Relaxed structures from a DFT study of an N vacancy near the interface of Si3N4 on the polar faces of Al0.25Ga0.75N

They can include metastable forms and reference structures, such as a clean host or a free molecule. Learned potentials proposed many of the starting structures, and made any amorphous part.

A periodic cell (Al40Ga110H42N291Si100, net moment 1 μB), relaxed in HSE06:
583
Lattice="11.0371 11.4701 0 -11.9201 11.4701 0 -0.3003 -0.2072 23.7841" pbc="T T T"
H -4.164 10.322 0.025
H 7.317 10.314 0.017
N 9.732 12.658 0.439
N 0.049 6.595 0.519
N -1.699 12.672 0.474
N -0.377 18.115 0.543
N 0.759 3.44 0.699
N -2.319 4.408 0.676
N -2.705 15.892 0.679
N 2.13 8.888 0.838
N -0.904 9.667 0.824
N -7.144 11.081 0.794
N 4.303 11.069 0.768
N 6.542 13.447 0.794
N -4.884 13.462 0.814
N 3.392 14.18 0.833
N 0.332 14.998 0.84
N -5.761 16.525 0.775
N 5.64 16.503 0.766
N 1.707 20.38 0.843
N -1.335 21.169 0.819
N 3.125 5.797 0.936
N -3.167 7.372 0.917
N -6.22 8.047 0.924
N 5.257 8.041 0.913
N -10.242 11.906 0.882
N -7.974 14.202 0.89
N -3.582 18.862 0.925
N -3.989 10.425 1.012
N 7.474 10.418 1.006
N 1.205 11.879 0.959
N 2.67 17.283 0.969
Ga -3.133 13.976 1.25
Ga 8.297 13.963 1.228
Al 0.404 1.655 1.305
Ga -0.502 4.82 1.336
Ga -1.325 7.838 1.324
Al -2.207 10.966 1.32
Al 9.253 10.969 1.31
Ga -1.75 19.346 1.337
Ga 2.583 4.074 1.371
Ga -3.647 5.575 1.443
Al 4.788 6.264 1.444
Ga 1.801 7.033 1.351
Al -10.611 10.211 1.397
Al 0.849 10.18 1.42
Ga 6.095 11.74 1.415
Ga -5.352 11.758 1.436
Ga -8.524 12.381 1.426
Ga 2.93 12.359 1.44
Al -0.016 13.15 1.356
Ga 5.247 14.663 1.393
Ga -0.935 16.354 1.402
Ga 1.366 18.534 1.381
Ga -4.475 8.636 1.548
Ga 6.999 8.63 1.545
Ga -7.557 9.335 1.507
Ga 3.907 9.321 1.493
Ga -6.142 14.697 1.45
Ga 2.153 15.569 1.462
Ga -4.029 17.066 1.462
Al 4.331 17.746 1.464
N 0.367 1.743 3.233
N -2.234 10.936 3.237
N 9.235 10.935 3.228
N 8.355 13.98 3.239
N 2.579 4.045 3.348
N -0.497 4.824 3.26
N 1.744 7.103 3.35
N -1.364 7.831 3.285
N 0.872 10.07 3.327
N -0.067 13.228 3.273
N -3.103 13.991 3.261
N -0.935 16.323 3.314
N -1.797 19.32 3.296
N 0.438 21.562 3.308
N -3.646 5.546 3.365
N -6.641 6.333 3.382
N 4.841 6.324 3.366
N -7.565 9.327 3.429
N 3.906 9.316 3.417
N -5.374 11.683 3.38
N 6.091 11.672 3.364
N -8.415 12.429 3.374
N 3.062 12.423 3.385
N -6.221 14.803 3.389
N 5.227 14.792 3.354
N 2.147 15.528 3.409
N -4.065 17.026 3.38
N 1.306 18.592 3.375
N -4.516 8.616 3.455
N 6.96 8.611 3.453
Ga -1.371 1.242 3.924
Ga 0.818 3.508 3.934
Ga -2.262 4.281 3.927
Al 3.05 5.815 3.891
Ga -0.92 9.637 3.927
Ga -10.22 11.925 3.912
Ga 1.256 11.912 3.916
Ga -1.803 12.711 3.946
Ga -4.893 13.485 3.947
Ga 6.563 13.481 3.919
Al 2.611 17.304 3.924
Ga -1.355 21.128 3.923
Ga -0.021 6.587 3.965
Ga -3.136 7.338 3.975
Al -6.249 8.082 4.02
Al 5.225 8.075 4.011
Al 2.147 8.843 3.989
Ga -4.009 10.435 3.974
Ga 7.461 10.435 3.965
Ga 4.353 11.138 4.032
Ga -7.119 11.151 4.035
Ga -8.004 14.235 3.966
Ga 3.472 14.224 3.989
Ga 0.377 14.991 3.969
Ga -2.694 15.761 3.962
Al -5.807 16.539 3.986
Al 5.656 16.524 3.975
Ga -0.458 18.084 3.997
Ga -3.569 18.823 3.984
Al 1.71 20.335 3.994
N 3.007 5.835 5.827
N -1.372 1.226 5.88
N 0.784 3.539 5.895
N -2.217 4.297 5.882
N -5.364 5.041 5.86
N -0.024 6.548 5.921
N -3.135 7.357 5.911
N -6.276 8.13 5.898
N 5.2 8.126 5.89
N 2.171 8.844 5.891
N -9.306 8.857 5.896
N -0.935 9.645 5.879
N -4.045 10.455 5.925
N 7.431 10.454 5.917
N -10.216 11.934 5.883
N 1.26 11.926 5.89
N -1.812 12.695 5.898
N -4.917 13.428 5.913
N 6.553 13.426 5.894
N -8.015 14.224 5.914
N 3.461 14.218 5.93
N 0.343 15.013 5.923
N -2.655 15.77 5.91
N -5.799 16.519 5.868
N 2.566 17.315 5.851
N -0.462 18.031 5.946
N -3.572 18.834 5.918
N -1.372 21.125 5.875
N -7.099 11.133 5.985
N 4.375 11.125 5.983
Ga 0.392 1.738 6.546
Ga -2.709 2.497 6.5
Ga 2.576 4.048 6.509
Al -0.487 4.794 6.507
Ga -3.595 5.553 6.49
Ga -6.696 6.32 6.516
Ga 4.777 6.318 6.511
Al 1.729 7.084 6.476
Ga -1.355 7.865 6.525
Ga -4.492 8.643 6.507
Ga 6.982 8.644 6.504
Al -7.575 9.368 6.523
Al 3.9 9.36 6.518
Ga 0.839 10.14 6.543
Ga -10.638 10.15 6.545
Ga -2.257 10.913 6.545
Ga 9.219 10.917 6.536
Al -5.362 11.683 6.536
Al 6.113 11.681 6.527
Ga -3.144 13.968 6.521
Ga -6.243 14.731 6.529
Ga 5.235 14.726 6.53
Ga 2.137 15.522 6.523
Al -0.925 16.273 6.528
Ga -4.033 17.031 6.503
Al 1.291 18.567 6.491
Ga -1.795 19.349 6.534
Ga -8.457 12.44 6.557
Ga 3.019 12.431 6.561
Ga -0.046 13.205 6.559
N -2.718 2.5 8.444
N -0.483 4.785 8.406
N -3.646 5.55 8.427
N 1.729 7.089 8.37
N 6.948 8.624 8.447
N -7.551 9.33 8.413
N 3.925 9.325 8.409
N -5.377 11.686 8.44
N 6.099 11.684 8.431
N -0.922 16.261 8.423
N -4.087 17.023 8.438
N 1.291 18.567 8.382
N 0.42 1.699 8.518
N 2.614 4.004 8.472
N -6.647 6.315 8.475
N 4.827 6.312 8.471
N -1.368 7.906 8.468
N -4.528 8.626 8.45
N -10.628 10.192 8.517
N 0.85 10.187 8.516
N -2.262 10.912 8.497
N 9.215 10.913 8.489
N -8.492 12.472 8.52
N 2.986 12.468 8.523
N -0.019 13.169 8.529
N -3.156 13.971 8.462
N -6.285 14.753 8.489
N 5.194 14.752 8.488
N 2.175 15.478 8.483
N -1.809 19.382 8.475
Ga -2.275 4.307 9.021
Al -5.368 5.031 9.048
Ga -0.035 6.597 9.018
Ga -3.16 7.356 9.012
Al -6.252 8.089 9.028
Al 5.224 8.085 9.026
Ga -2.715 15.78 9.033
Al -5.811 16.501 9.05
Ga -0.474 18.074 9.027
Ga -3.602 18.83 9.016
Ga -1.388 1.234 9.102
Ga 0.846 3.513 9.124
Ga 3.022 5.81 9.086
Ga -9.32 8.859 9.108
Ga 2.156 8.851 9.103
Ga -4.048 10.408 9.089
Ga 7.43 10.407 9.081
Ga -7.164 11.135 9.065
Ga 4.314 11.129 9.059
Ga -1.827 12.703 9.113
Ga -4.936 13.469 9.095
Ga 6.543 13.466 9.086
Al -8.019 14.228 9.1
Al 3.46 14.226 9.1
Ga 0.408 14.985 9.132
Ga 2.585 17.285 9.091
Ga -0.915 9.688 9.188
Al -10.198 11.925 9.161
Al 1.28 11.919 9.165
Ga -1.356 21.165 9.188
N -2.284 4.31 10.946
N -5.351 4.999 10.943
N -0.021 6.637 10.943
N -3.138 7.38 10.921
N -6.268 8.085 10.917
N 5.208 8.079 10.914
N -5.793 16.467 10.945
N -3.578 18.849 10.924
N -1.412 1.293 11.046
N 2.961 5.836 11.035
N 7.428 10.407 11.045
N -7.213 11.047 11.006
N 4.264 11.042 11
N -8.018 14.234 11.002
N 3.462 14.233 11
N -2.723 15.781 10.956
N 2.524 17.313 11.038
N -0.459 18.112 10.95
N 0.818 3.494 11.122
N -9.302 8.808 11.076
N 2.175 8.801 11.072
N -4.05 10.411 11.054
N -10.234 11.922 11.083
N 1.246 11.918 11.087
N -1.851 12.763 11.056
N -4.883 13.45 11.068
N 6.595 13.447 11.057
N 0.38 14.966 11.128
N -0.923 9.751 11.209
N -1.364 21.224 11.208
Ga -0.513 4.862 11.523
Ga -0.95 16.335 11.527
Al 0.352 1.705 11.64
Al -2.694 2.577 11.571
Ga -3.618 5.618 11.577
Ga -6.695 6.271 11.559
Ga 4.779 6.264 11.557
Ga -1.384 7.896 11.602
Ga -4.498 8.594 11.566
Ga 6.979 8.591 11.562
Al -7.554 9.264 11.601
Al 3.922 9.259 11.596
Ga -5.458 11.638 11.603
Ga 6.021 11.634 11.59
Al -0.085 13.177 11.646
Al -3.133 14.048 11.582
Ga -6.253 14.698 11.633
Ga 5.228 14.697 11.627
Ga -4.059 17.087 11.581
Ga -1.824 19.37 11.602
Al 1.664 7.067 11.672
Ga 9.128 11.025 11.75
Ga -8.447 12.436 11.705
Ga 3.035 12.433 11.699
Al 1.228 18.544 11.677
Ga 2.6 4.053 11.784
Ga -2.349 11.025 11.756
Ga 2.164 15.528 11.78
Ga -10.538 10.119 11.864
Ga 0.94 10.113 11.863
H 0.239 1.499 13.22
H -0.2 12.978 13.224
H -8.225 12.588 13.287
H 3.267 12.593 13.284
N -2.548 2.944 13.378
N -0.692 5.196 13.45
N 6.963 8.268 13.448
N -5.836 11.499 13.437
N 5.644 11.49 13.422
N -2.982 14.417 13.388
N -3.41 5.768 13.492
N -6.472 6.105 13.457
N 4.995 6.092 13.457
N 1.376 7.152 13.544
N -1.502 7.811 13.495
N -4.511 8.277 13.453
N 4.042 8.68 13.55
N -1.127 16.672 13.453
N -3.849 17.234 13.495
N 0.941 18.637 13.548
N -1.943 19.283 13.494
N -7.432 8.691 13.555
N 2.936 4.265 13.666
N -6.363 14.607 13.744
N 5.123 14.608 13.731
N 2.506 15.753 13.657
N -9.912 9.845 13.815
N 1.559 9.829 13.813
N -2.911 11.48 13.816
N 8.565 11.472 13.804
H -0.029 4.531 13.876
Si -2.337 4.563 13.925
H -7.223 9.624 13.944
H 4.25 9.612 13.941
H 6.094 14.858 13.947
Si -2.77 16.037 13.93
H -0.462 16.009 13.878
Si -3.097 7.41 14.008
Si -6.003 7.617 14.045
Si 5.472 7.605 14.038
H -5.394 14.862 13.961
Si -3.538 18.877 14.004
Si -0.23 6.836 14.113
Si -0.665 18.315 14.111
Si -7.388 16.116 14.225
Si 4.105 16.124 14.216
H 0.435 2.644 14.304
Si 2.367 8.343 14.31
H 0.01 14.122 14.304
Si 1.93 19.828 14.318
H -2.173 10.987 14.367
H 9.305 10.982 14.355
Si 5.154 12.82 14.45
Si -4.533 11.202 14.5
Si 6.942 11.19 14.488
Si -6.323 12.826 14.471
Si -3.086 13.202 14.576
Si 8.384 13.194 14.559
N 0.536 3.385 15.005
N 0.112 14.865 15.005
Si 2.156 3.896 15.131
Si -10.586 10.614 15.114
Si 0.886 10.603 15.11
N 6.807 12.857 15.148
Si 1.729 15.385 15.123
N -4.667 12.867 15.162
N -10.405 12.283 15.409
N 1.075 12.275 15.379
N -0.817 10.655 15.532
N -1.254 22.123 15.521
N -2.289 4.315 15.592
N -2.712 15.794 15.598
N 5.668 7.648 15.748
N -3.033 7.858 15.716
N -8.578 14.208 15.733
N 2.919 14.219 15.706
N -3.474 19.322 15.71
N -1.396 1.836 15.758
N -5.809 7.668 15.757
N -4.902 10.192 15.801
N 6.569 10.176 15.786
N 4.203 11.945 15.766
N -7.276 11.95 15.789
N -1.821 13.317 15.771
N -0.406 6.786 15.865
N 4.253 16.31 15.95
N -0.834 18.269 15.862
Si -0.879 3.456 16.021
N 2.788 8.043 16.001
N -8.687 8.067 16.012
Si -1.299 14.938 16.025
N -7.249 16.303 15.96
Si -0.118 0.808 16.131
Si -0.546 12.28 16.138
Si 2.571 12.658 16.14
H -2.453 5.106 16.199
Si -8.914 12.651 16.189
H -2.875 16.585 16.205
N 1.502 16.739 16.246
N 1.921 5.249 16.252
Si -4.461 8.598 16.296
Si 7.012 8.583 16.284
Si -1.69 7.582 16.748
Si -7.127 7.947 16.749
Si 4.352 7.925 16.741
N 1.267 10.019 16.747
Si -2.125 19.059 16.738
N -10.208 10.031 16.752
Si -6.225 10.876 16.79
Si 5.245 10.866 16.773
Si 4.079 14.82 16.843
H 5.952 13.523 16.928
Si -7.418 14.819 16.86
Si 0.468 5.746 17.003
H -5.537 13.535 16.953
Si 0.052 17.242 17.004
Si 3.405 5.39 17.066
Si 2.991 16.875 17.056
Si -0.822 21.673 17.142
Si -0.382 10.198 17.15
Si 2.489 9.155 17.443
N -7.25 9.588 17.392
N 4.22 9.573 17.373
N -0.431 4.209 17.466
Si -8.983 9.186 17.469
N -0.841 15.699 17.463
N -6.271 13.834 17.599
N 5.23 13.834 17.582
H -4.686 6.069 17.695
H -5.104 17.523 17.687
N -1.196 8.914 17.79
N -9.349 12.81 17.85
N 2.131 12.836 17.784
N -1.636 20.39 17.776
N -0.17 0.317 17.853
N -2.093 6.431 17.942
N 4.023 6.704 17.95
N -0.596 11.782 17.862
N -2.514 17.912 17.938
N -4.416 8.782 18.012
N 7.045 8.756 17.999
N 6.366 11.589 18.03
N 3.595 18.188 17.953
N 3.458 4.004 18.081
N -5.116 11.6 18.054
N 3.038 15.485 18.059
H -10.023 12.133 18.18
H 1.575 12.099 18.188
N 0.589 6.739 18.437
H 8.265 13.633 18.441
N 0.167 18.248 18.437
H -3.18 13.636 18.565
Si -3.984 17.47 18.64
Si -3.568 6.012 18.651
Si 7.323 10.349 18.719
Si -4.132 10.375 18.735
Si 2.22 14.207 18.794
N -1.878 2.214 18.918
Si -1.458 3.896 18.895
Si -9.248 14.19 18.857
Si -1.836 15.372 18.899
Si -6.06 12.76 19.031
Si 5.434 12.756 19.015
N -2.256 13.692 18.98
N -3.152 4.449 19.208
Si -0.924 6.507 19.227
N 2.088 8.84 19.183
N -9.387 8.903 19.216
Si 9.851 12.152 19.238
N -3.542 15.908 19.176
Si -1.347 18.002 19.22
N 8.929 10.66 19.312
Si -1.562 12.157 19.277
N -2.518 10.678 19.354
Si -1.388 9.295 19.49
Si -1.835 20.78 19.47
Si -5.002 8.144 19.575
Si 6.483 8.11 19.566
Si 4.266 6.27 19.663
Si 3.811 17.768 19.675
Si 1.591 7.255 19.782
N -7.009 11.428 19.839
N 4.52 11.398 19.817
N 0.857 14.514 19.834
Si 1.155 18.779 19.797
N 1.326 3.027 19.923
N -0.562 4.967 19.92
N -0.978 16.47 19.928
N -8.069 13.791 20.014
N 3.369 13.757 19.967
N -6.471 16.394 19.999
N 4.948 16.389 20.028
N 2.554 5.854 20.13
N -4.003 6.879 20.1
N -6.609 7.946 20.127
N 4.876 7.909 20.12
N 2.107 17.36 20.131
N -4.414 18.335 20.094
N -1.594 7.768 20.169
N 6.605 9.739 20.162
N -4.863 9.775 20.174
N -5.486 13.962 20.216
N 5.934 13.97 20.229
N -2.019 19.259 20.167
Si -4.412 4.079 20.295
Si -4.765 15.522 20.284
N -0.045 9.88 20.448
Si 1.696 10.06 20.421
N 1.68 11.789 20.355
N -0.497 21.405 20.414
Si 1.117 4.664 20.471
Si -9.798 10.134 20.483
Si 0.689 16.15 20.47
Si 4.753 9.722 20.647
N -9.857 11.887 20.603
Si 4.428 14.844 20.614
Si -6.968 14.866 20.606
Si -6.722 9.764 20.661
Si 3.313 12.199 20.653
Si -8.184 12.25 20.738
N -0.639 0.907 20.947
Si 0.679 13.075 20.906
H -0.889 22.209 20.921
Si 0.932 1.684 21.049
H -0.4 10.693 20.964
N -0.935 12.403 20.998
Si -2.799 7.371 21.319
Si -3.223 18.851 21.315
N 0.68 7.311 21.397
H 0.123 8.164 21.361
N 0.259 18.867 21.411
H -0.308 19.712 21.358
N 3.109 9.878 21.516
N -8.354 9.932 21.554
Si -4.22 10.092 21.769
Si 7.214 10.066 21.763
N -4.207 4.376 22.034
N -3.541 11.746 22.033
N 7.83 11.725 22.015
N -4.486 15.805 22.012
N 0.737 4.736 22.169
N -1.958 6.014 22.209
N -3.284 8.743 22.172
N 8.181 8.739 22.171
N 0.344 16.314 22.187
N -2.344 17.523 22.219
N -1.57 3.021 22.329
N -5.945 10.135 22.265
N 5.493 10.108 22.253
H 7.016 12.265 22.321
N 3.614 12.401 22.33
Si 9.249 12.713 22.331
N 4.029 15.116 22.266
N -7.207 15.159 22.282
H -6.124 6.158 22.412
H 5.622 6.199 22.402
H -4.342 12.294 22.364
N -7.745 12.444 22.386
Si -2.098 12.724 22.38
N 1.224 13.763 22.396
N -1.779 14.506 22.385
Si -0.181 6.175 22.487
Si -0.586 17.731 22.503
Si 0.206 3.207 22.735
Si -2.606 4.411 22.686
Si -2.901 15.889 22.688
Si -7.399 10.833 22.834
Si 4.028 10.813 22.801
Si 5.262 16.245 22.795
Si -6.012 16.276 22.803
Si 2.97 13.873 22.898
Si -0.055 14.829 22.899
Si -8.227 13.968 22.957
H 1.9 8.678 23.602
H -1.252 9.447 23.586
H 1.487 20.156 23.608
H -1.689 20.942 23.582
H -3.524 7.328 23.692
H -6.493 7.89 23.689
H 4.989 7.894 23.678
H -3.938 18.814 23.698
